Li2Sc2TiRu3O12 (P1)

Li2Sc2TiRu3O12 was derived from LiScTi2O6 (Pmc21; itself a constructed crystal) by replacing 75% of the Ti by Ru in an ordered pattern.

The geometry is from r2SCAN (VASP, 520 eV cutoff). Values from PBEsol (VASP) follow a separate relaxation.

Computing times, on virtual CPUs of a shared Intel Xeon server
Method | k-points | One run
r2SCAN (VASP) | 4×6×6 | 12 min on 16 CPUs
PBEsol (VASP) | 4×6×6 | 5.7 min on 16 CPUs
One run is the wall time to compute the 20-atom cell from scratch, at fixed geometry with those k-points, plus any analysis of its bands, orbitals and charges, which differs between methods.

r2SCAN tends to overstate a metal's moments. r2SCAN often misses the gap of magnetic compounds like this one. The density of states is a broadened average over interpolated bands, and can be 20% or more from the value at the Fermi level itself. Bulk Li2Sc2TiRu3O12 was computed with parallel spins. At its relaxed geometry under PBEsol, one antiparallel start ends within 15 meV per magnetic atom, so the true order is left open. That test may not hold for r2SCAN, which finds much larger moments.

The crystal is triclinic (P1). Its primitive cell in extended XYZ format, in Å:
20
Lattice="7.4887 -0.0062 -0.014 -0.0042 5.092 0.006 -0.0101 0.0063 5.3383" pbc="T T T"
Li 0.005 1.215 0.701
Li 0 3.874 3.365
O 0.027 0.713 2.99
O 0.002 4.39 0.318
O 3.738 1.983 3.573
O 3.743 3.12 0.9
O 1.487 2.143 5.013
O 6.025 2.989 2.338
O 6.002 2.097 5.023
O 1.512 3.007 2.332
O 2.427 0.289 1.637
O 5.036 4.782 4.318
O 5.052 0.288 1.643
O 2.418 4.796 4.356
Sc 3.738 1.152 0.212
Sc 3.7 3.957 2.858
Ru 1.811 1.306 3.255
Ru 5.658 3.754 0.594
Ru 5.687 1.311 3.258
Ti 1.706 3.764 0.571

Method | Formation energy (eV/atom) | Spin moment per atom (μB) | Volume per atom (Å³) | Density of states within 0.4 eV of E_F (states/eV per atom)
r2SCAN | −2.332 | 0.30 | 10.18 | 0.26
PBEsol | n/a | 0.13 | n/a | 0.50

It has no band gap in r2SCAN, and the states at the Fermi level are mainly Ru d. The hybrid HSE06 in the program VASP has no result, as it failed a test of convergence. PBEsol+DMFT in the program w2dynamics has no result, as it moved more charge than its fixed density allows.